Relaxed surfaces of Ga5P3Se3 (Pmc21)

Miller indices refer to the conventional cell with roughly a = 11.5 Å, b = 6.6 Å, c = 6.3 Å. A slab's termination, or an adsorbate's site, needn't be the most stable one. Unless it was free, the lattice is the bulk crystal's, which may come from another functional.

A (010) slab (20 Ga, 12 P and 12 Se atoms), relaxed in r2SCAN+rVV10:
44
Lattice="6.3392 0 0 0 11.5057 0 0 0 25.0916" pbc="T T F"
Se 0.753 0 6.846
P 0.728 3.857 6.79
P 0.728 7.649 6.79
Ga 2.856 3.879 7.506
Ga 2.856 7.627 7.506
Se 3.928 1.819 7.99
Ga 0.097 1.955 7.999
Ga 0.106 5.753 8.033
Ga 0.097 9.551 7.999
Se 3.928 9.686 7.99
P 4.038 5.753 8.145
Ga 3.195 1.858 10.35
P 0.822 5.753 10.311
Ga 3.195 9.648 10.35
Se 0.747 1.789 10.377
Ga 3.188 5.753 10.392
Se 0.747 9.717 10.377
P 3.991 3.806 11.44
Ga 0.024 3.855 11.429
Ga 0.024 7.651 11.429
P 3.991 7.7 11.44
Se 4.09 0 11.46
Se 0.92 0 13.632
P 0.822 3.806 13.651
Ga 3.193 3.855 13.663
P 0.822 7.7 13.651
Ga 3.193 7.651 13.663
Se 3.917 1.789 14.714
Ga 0.025 1.858 14.742
Ga 0.018 5.753 14.699
Ga 0.025 9.648 14.742
Se 3.917 9.717 14.714
P 3.991 5.753 14.78
P 0.868 5.753 16.947
Se 0.758 1.819 17.102
Ga 3.267 1.955 17.092
Ga 3.276 5.753 17.058
Ga 3.267 9.551 17.092
Se 0.758 9.686 17.102
Ga 6.026 3.879 17.586
Ga 6.026 7.627 17.586
Se 3.923 0 18.245
P 3.898 3.857 18.302
P 3.898 7.649 18.302

A (010) slab (20 Ga, 12 P and 12 Se atoms), relaxed in r2SCAN+rVV10:
44
Lattice="6.3392 0 0 0 11.5057 0 0 0 25.0875" pbc="T T F"
Se 0.713 1.923 6.806
P 0.716 5.753 6.804
Se 0.713 9.583 6.806
Se 4.294 0 7.517
Ga 2.893 1.85 7.461
Ga 2.859 5.753 7.493
Ga 2.893 9.656 7.461
Ga 0.085 3.879 8.035
Ga 0.085 7.627 8.035
P 4.005 3.817 8.129
P 4.005 7.689 8.129
Se 0.846 0 10.212
P 0.815 3.822 10.307
P 0.815 7.684 10.307
Ga 3.18 3.87 10.367
Ga 3.18 7.636 10.367
Se 3.939 1.788 11.35
Ga 0.065 1.877 11.392
Ga 0.038 5.753 11.403
Ga 0.065 9.629 11.392
Se 3.939 9.717 11.35
P 4.012 5.753 11.473
P 0.842 5.753 13.614
Se 0.769 1.788 13.737
Ga 3.234 1.877 13.696
Ga 3.208 5.753 13.685
Ga 3.234 9.629 13.696
Se 0.769 9.717 13.737
Ga 0.01 3.87 14.721
Ga 0.01 7.636 14.721
P 3.984 3.822 14.78
P 3.984 7.684 14.78
Se 4.015 0 14.875
P 0.835 3.817 16.958
P 0.835 7.689 16.958
Ga 3.255 3.879 17.053
Ga 3.255 7.627 17.053
Se 1.125 0 17.57
Ga 6.062 1.85 17.626
Ga 6.028 5.753 17.594
Ga 6.062 9.656 17.626
Se 3.883 1.923 18.282
P 3.885 5.753 18.283
Se 3.883 9.583 18.282

A (100) slab (10 Ga, 6 P and 6 Se atoms), relaxed in r2SCAN+rVV10 with the first 8 atoms held:
22
Lattice="6.3392 0 0 0 6.6754 0 0 0 23.4944" pbc="T T F"
Se 3.893 2.139 10.661
Ga 0.006 2.203 10.729
Se 0.723 4.536 10.661
Ga 3.176 4.472 10.729
P 0.779 1.116 12.681
Ga 3.145 1.1 12.72
P 3.949 5.559 12.681
Ga 6.315 5.576 12.72
Se 3.735 1.988 6.269
Se 0.565 4.687 6.269
Ga 5.406 3.234 7.318
Ga 2.236 3.441 7.318
Se 0.663 1.681 8.523
Se 3.833 4.994 8.523
P 3.949 2.246 14.625
Ga 6.327 2.199 14.647
P 0.78 4.429 14.625
Ga 3.157 4.476 14.647
Ga 2.906 0.779 16.1
Ga 6.076 5.896 16.1
P 0.729 1.209 16.659
P 3.898 5.466 16.659

A (110) slab (20 Ga, 12 P and 12 Se atoms), relaxed in r2SCAN+rVV10 with the first 14 atoms held:
44
Lattice="6.3392 0 0 0 13.302 0 0 0 23.6055" pbc="T T F"
P 0.779 3.874 10.846
Ga 3.145 3.9 10.812
P 3.958 6.098 10.85
Ga 6.323 6.092 10.839
Ga 3.176 10.57 10.84
Se 0.723 10.662 10.862
Se 4.05 12.749 10.85
Se 3.893 2.64 12.744
Se 0.88 0.553 12.755
Ga 0.006 2.732 12.765
P 0.788 7.204 12.756
Ga 3.154 7.21 12.766
P 3.949 9.428 12.76
Ga 6.315 9.402 12.794
Se 3.915 12.998 6.719
P 0.756 3.781 6.828
P 3.917 6.176 6.849
Se 0.825 10.524 6.983
Ga 2.932 4.183 7.428
Ga 6.097 5.759 7.406
Ga 6.009 12.462 7.493
Ga 6.331 2.852 8.843
Se 3.886 9.464 8.771
Ga 3.231 0.47 8.87
P 3.958 2.739 8.935
Ga 3.191 7.131 8.872
P 0.808 7.197 8.909
Ga 6.334 9.394 8.897
Se 0.768 0.55 9.102
Se 3.938 12.752 14.504
Ga 3.164 3.908 14.708
P 3.978 6.105 14.696
Ga 0.021 6.171 14.734
P 0.788 10.563 14.67
Ga 0.061 12.832 14.736
Se 0.716 3.838 14.835
Ga 3.161 10.45 14.763
Ga 2.839 0.84 16.112
Ga 2.927 7.543 16.2
Ga 6.102 9.119 16.178
Se 3.995 2.778 16.623
P 0.748 7.126 16.757
P 3.925 9.521 16.778
Se 0.745 0.304 16.887

A (210) slab (30 Ga, 18 P and 18 Se atoms), relaxed in r2SCAN+rVV10 with the first 26 atoms held:
66
Lattice="6.3392 0 0 0 17.6246 0 0 0 26.9843" pbc="T T F"
Se 3.893 2.803 11.338
Ga 0.006 2.896 11.328
Ga 3.176 14.728 11.299
Se 0.723 14.822 11.289
Se 0.88 0.834 12.032
P 3.949 6.712 12.04
Ga 6.315 6.75 12.021
Ga 3.176 4.615 12.809
P 3.958 10.506 12.773
Ga 6.323 10.497 12.765
Se 0.723 4.619 12.902
P 0.779 8.403 13.498
Ga 3.145 8.416 13.457
P 3.949 14.278 13.487
Ga 6.315 14.265 13.527
Se 3.893 0.438 14.082
Ga 0.006 0.442 14.176
P 0.788 12.175 14.211
Ga 3.154 12.185 14.22
P 0.779 15.969 14.944
Se 4.05 4.222 14.952
Ga 3.145 15.931 14.963
Se 0.723 2.254 15.647
Ga 3.176 2.161 15.656
Se 3.893 7.86 15.695
Ga 0.006 7.953 15.686
Se 3.839 15.629 6.606
P 3.836 1.742 7.481
Ga 5.918 15.332 7.481
Se 0.8 13.381 7.677
Ga 5.969 1.629 8.153
P 3.859 5.509 8.212
Se 0.805 17.218 8.326
Ga 3.311 17.231 8.312
Ga 5.993 5.35 8.884
P 3.867 9.238 8.945
Ga 3.243 3.398 9.031
P 0.824 3.363 9.133
Ga 6.021 9.129 9.583
Se 3.877 12.975 9.733
P 0.829 7.126 9.824
Ga 3.248 7.128 9.8
Ga 6.321 12.969 9.865
Se 4.04 16.768 10.527
Ga 3.197 10.779 10.561
P 0.811 10.89 10.585
P 3.98 11.792 16.399
Ga 0.027 11.903 16.424
Se 0.87 5.913 16.458
Ga 3.151 9.712 17.119
Ga 0.079 15.554 17.184
P 3.998 15.556 17.16
Se 0.707 9.706 17.251
Ga 2.851 13.552 17.402
P 3.994 1.694 17.852
Ga 0.073 1.659 17.953
P 0.697 13.443 18.039
Ga 2.824 17.331 18.101
Ga 0.142 5.45 18.672
Se 3.974 5.464 18.658
Ga 2.799 3.428 18.831
P 0.689 17.173 18.772
Se 3.969 9.3 19.307
P 0.666 3.315 19.503
Ga 2.748 7.349 19.503
Se 0.67 7.052 20.378
